Relaxed structures: P42/mnm MoO2(100) on R-3m RbNdO2(0001)

7 cells of MoO2(100) on 8 of RbNdO2(0001), with [012] along [1-210]; the film is strained by +1.5% and −3.1% in the plane and +1.1% along its normal. The learned potential PET-MAD placed the film on the substrate, for up to three pairs of terminations. DFT then relaxed up to 6 Å on each side of the interface, with the rest of the substrate held and the rest of the film rigid, and the same atoms of each slab alone.

The interface (35 Mo, 24 Nd, 118 O and 24 Rb atoms), relaxed in r2SCAN+rVV10:
201
Lattice="-7.2678 0 0 0 -12.5882 0 0 0 48" pbc="T T F"
Rb -5.656 -9.559 6.999
Rb -0.205 -6.412 6.999
Rb -2.022 -3.265 6.999
Rb -3.839 -0.118 6.999
O -3.75 -10.555 8.793
O -5.567 -7.408 8.793
O -0.117 -4.261 8.793
O -1.933 -1.114 8.793
O -7.218 -10.459 8.987
O -1.767 -7.312 8.987
O -3.584 -4.165 8.987
O -5.401 -1.018 8.987
Nd -1.825 -11.54 9.94
Nd -3.642 -8.392 9.94
Nd -5.459 -5.245 9.94
Nd -0.008 -2.098 9.94
Nd -5.47 -11.546 10.201
Nd -0.019 -8.399 10.201
Nd -1.836 -5.252 10.201
Nd -3.653 -2.105 10.201
O -1.886 -9.48 11.284
O -3.703 -6.333 11.284
O -5.52 -3.186 11.284
O -0.07 -0.039 11.284
O -3.596 -12.563 11.378
O -5.413 -9.416 11.378
O -7.23 -6.269 11.378
O -1.779 -3.122 11.378
Rb -3.634 -10.49 13.35
Rb 0 -10.49 13.35
Rb -5.451 -7.343 13.35
Rb -1.817 -7.343 13.35
Rb -3.634 -4.196 13.35
Rb 0 -4.196 13.35
Rb -5.451 -1.049 13.35
Rb -1.817 -1.049 13.35
O -5.451 -11.539 15.415
O -1.817 -11.539 15.415
O -3.634 -8.392 15.415
O 0 -8.392 15.415
O -5.451 -5.245 15.415
O -1.817 -5.245 15.415
O -3.634 -2.098 15.415
O 0 -2.098 15.415
Nd -5.451 -9.441 16.609
Nd -1.817 -9.441 16.609
Nd -3.634 -6.294 16.609
Nd 0 -6.294 16.609
Nd -5.451 -3.147 16.609
Nd -1.817 -3.147 16.609
Nd -3.634 0 16.609
Nd 0 0 16.609
O -3.634 -10.49 17.803
O 0 -10.49 17.803
O -5.451 -7.343 17.803
O -1.817 -7.343 17.803
O -3.634 -4.196 17.803
O 0 -4.196 17.803
O -5.451 -1.049 17.803
O -1.817 -1.049 17.803
Rb -5.451 -11.539 19.869
Rb -1.817 -11.539 19.869
Rb -3.634 -8.392 19.869
Rb 0 -8.392 19.869
Rb -5.451 -5.245 19.869
Rb -1.817 -5.245 19.869
Rb -3.634 -2.098 19.869
Rb 0 -2.098 19.869
O -7.249 -12.557 21.923
O -3.677 -12.581 21.894
O -5.463 -9.454 21.887
O -1.812 -9.425 21.93
O -3.615 -6.29 21.893
O -0.024 -6.272 21.91
O -1.82 -3.152 21.879
O -5.471 -3.119 21.932
Nd -3.63 -10.509 23.091
Nd -5.441 -7.348 23.101
Nd -3.665 -4.216 23.108
Nd -1.833 -1.03 23.085
Nd 0 -10.444 23.192
Nd -1.832 -7.329 23.213
Nd -0.013 -4.16 23.169
Nd -5.455 -1.039 23.227
O -1.812 -11.546 24.244
O -3.667 -8.432 24.209
O -5.487 -5.271 24.209
O -3.604 -2.117 24.172
O -5.466 -11.502 24.328
O -7.24 -8.318 24.255
O -1.799 -5.201 24.293
O -0.083 -2.033 24.292
Rb -0.069 -12.535 26.296
Rb -6.996 -6.445 26.321
Rb -2.418 -3.302 26.261
Rb -4.05 -9.917 26.453
O -1.76 -10.498 28.419
O -6.885 -8.662 28.443
O -4.888 -6.908 28.444
O -5.914 -1.437 28.436
O -3.88 -12.16 28.504
O -2.732 -5.066 28.456
O -0.765 -3.236 28.507
Mo -0.47 -9.841 29.737
Mo -3.59 -6.249 29.738
Mo -2.579 -11.57 29.828
Mo -5.695 -8.007 29.845
Mo -6.692 -2.616 29.769
Mo -4.633 -0.848 29.779
Mo -1.545 -4.42 29.858
O -0.695 -11.684 30.433
O -1.736 -6.309 30.44
O -4.829 -2.728 30.414
O -5.884 -9.882 30.462
O -3.812 -8.085 30.455
O -6.922 -4.47 30.461
O -2.748 -0.845 30.459
O -5.437 -12.516 31.135
O -1.261 -8.938 31.126
O -4.365 -5.34 31.132
O -0.216 -1.71 31.141
O -3.409 -10.637 31.19
O -6.538 -7.028 31.187
O -2.371 -3.438 31.183
Mo -7.246 -12.512 32.189
Mo -5.25 -10.772 32.196
Mo -2.988 -8.829 32.194
Mo -1.12 -7.215 32.187
Mo -6.091 -5.222 32.189
Mo -4.223 -3.609 32.187
Mo -1.973 -1.635 32.195
O -4.833 -8.993 33.122
O -0.674 -5.409 33.098
O -3.797 -1.8 33.109
O -1.752 -12.532 33.181
O -6.965 -10.758 33.173
O -2.81 -7.133 33.192
O -5.926 -3.534 33.191
O -4.357 -11.671 33.618
O -2.257 -9.849 33.639
O -0.199 -8.077 33.627
O -5.373 -6.257 33.633
O -3.316 -4.473 33.634
O -1.226 -2.662 33.619
O -6.419 -0.866 33.636
Mo -2.59 -11.586 34.658
Mo -0.513 -9.787 34.658
Mo -5.705 -7.989 34.658
Mo -3.628 -6.191 34.658
Mo -1.552 -4.393 34.658
Mo -6.743 -2.594 34.658
Mo -4.667 -0.796 34.658
O -0.879 -11.472 35.742
O -6.07 -9.673 35.742
O -3.994 -7.875 35.742
O -1.917 -6.077 35.742
O -7.108 -4.278 35.742
O -5.032 -2.48 35.742
O -2.955 -0.682 35.742
O -5.542 -12.381 36.105
O -3.465 -10.583 36.105
O -1.389 -8.784 36.105
O -6.58 -6.986 36.105
O -4.504 -5.188 36.105
O -2.427 -3.389 36.105
O -0.351 -1.591 36.105
Mo -0.008 -12.472 37.111
Mo -5.199 -10.674 37.111
Mo -3.123 -8.876 37.111
Mo -1.046 -7.077 37.111
Mo -6.238 -5.279 37.111
Mo -4.161 -3.481 37.111
Mo -2.085 -1.682 37.111
O -1.73 -12.586 38.252
O -6.921 -10.788 38.252
O -4.845 -8.99 38.252
O -2.768 -7.191 38.252
O -0.692 -5.393 38.252
O -5.883 -3.595 38.252
O -3.806 -1.796 38.252
O -4.371 -11.638 38.695
O -2.295 -9.84 38.695
O -0.218 -8.041 38.695
O -5.409 -6.243 38.695
O -3.333 -4.445 38.695
O -1.256 -2.647 38.695
O -6.447 -0.848 38.695
Mo -2.586 -11.598 39.57
Mo -0.509 -9.8 39.57
Mo -5.701 -8.001 39.57
Mo -3.624 -6.203 39.57
Mo -1.548 -4.405 39.57
Mo -6.739 -2.606 39.57
Mo -4.662 -0.808 39.57
O -1.432 -10.831 40.887
O -6.623 -9.033 40.887
O -4.546 -7.235 40.887
O -2.47 -5.436 40.887
O -0.394 -3.638 40.887
O -5.585 -1.84 40.887
O -3.508 -0.041 40.887

The strained slab of P42/mnm MoO2(100) alone (35 Mo and 70 O atoms), relaxed in r2SCAN+rVV10:
105
Lattice="-7.2678 0 0 0 -12.5882 0 0 0 25.6" pbc="T T F"
O -3.721 -12.398 6.556
O -6.868 -8.833 6.553
O -4.868 -6.822 6.671
O -2.92 -5.01 6.703
O -0.796 -3.208 6.693
O -6.029 -1.494 6.654
O -2.235 -9.98 7.085
Mo -2.754 -11.622 7.915
Mo -0.539 -9.665 7.888
Mo -5.682 -8.044 7.94
Mo -1.587 -4.419 7.94
Mo -4.704 -0.861 7.915
Mo -3.696 -6.189 8.041
Mo -6.804 -2.583 8.034
O -0.853 -11.522 8.629
O -1.81 -6.274 8.631
O -6.992 -4.459 8.645
O -5.978 -9.843 8.729
O -3.886 -8.038 8.749
O -4.935 -2.635 8.725
O -2.898 -0.885 8.735
O -5.529 -12.485 9.26
O -6.535 -7.093 9.275
O -2.362 -3.535 9.335
O -0.392 -1.586 9.348
O -3.506 -10.716 9.387
O -1.318 -8.813 9.387
O -4.539 -5.22 9.383
Mo -7.22 -12.393 10.352
Mo -5.306 -10.779 10.37
Mo -3.128 -8.947 10.388
Mo -0.99 -7.055 10.372
Mo -6.38 -5.407 10.374
Mo -4.085 -3.431 10.399
Mo -2.226 -1.803 10.383
O -4.904 -8.989 11.339
O -2.83 -7.193 11.341
O -5.927 -3.615 11.309
O -1.781 -0.009 11.301
O -7.031 -10.732 11.391
O -0.796 -5.343 11.389
O -3.906 -1.748 11.4
O -4.412 -11.671 11.834
O -2.32 -9.884 11.818
O -0.234 -8.051 11.832
O -5.45 -6.29 11.8
O -3.351 -4.469 11.829
O -1.291 -2.683 11.825
O -6.469 -0.863 11.787
Mo -2.65 -11.589 12.848
Mo -0.574 -9.791 12.848
Mo -5.765 -7.993 12.848
Mo -3.688 -6.194 12.848
Mo -1.612 -4.396 12.848
Mo -6.803 -2.598 12.848
Mo -4.726 -0.799 12.848
O -0.939 -11.475 13.932
O -6.13 -9.677 13.932
O -4.054 -7.879 13.932
O -1.977 -6.08 13.932
O -7.168 -4.282 13.932
O -5.092 -2.484 13.932
O -3.015 -0.685 13.932
O -5.602 -12.385 14.295
O -3.525 -10.586 14.295
O -1.449 -8.788 14.295
O -6.64 -6.99 14.295
O -4.564 -5.191 14.295
O -2.487 -3.393 14.295
O -0.411 -1.595 14.295
Mo -0.068 -12.476 15.301
Mo -5.259 -10.677 15.301
Mo -3.183 -8.879 15.301
Mo -1.106 -7.081 15.301
Mo -6.298 -5.282 15.301
Mo -4.221 -3.484 15.301
Mo -2.145 -1.686 15.301
O -6.981 -10.792 16.442
O -4.905 -8.993 16.442
O -2.828 -7.195 16.442
O -0.752 -5.397 16.442
O -5.943 -3.598 16.442
O -3.866 -1.8 16.442
O -1.79 -0.002 16.442
O -4.431 -11.642 16.885
O -2.354 -9.843 16.885
O -0.278 -8.045 16.885
O -5.469 -6.247 16.885
O -3.393 -4.448 16.885
O -1.316 -2.65 16.885
O -6.508 -0.852 16.885
Mo -2.646 -11.601 17.76
Mo -0.57 -9.803 17.76
Mo -5.761 -8.005 17.76
Mo -3.684 -6.207 17.76
Mo -1.608 -4.408 17.76
Mo -6.799 -2.61 17.76
Mo -4.723 -0.812 17.76
O -1.492 -10.835 19.077
O -6.683 -9.037 19.077
O -4.606 -7.238 19.077
O -2.53 -5.44 19.077
O -0.454 -3.642 19.077
O -5.645 -1.843 19.077
O -3.568 -0.045 19.077
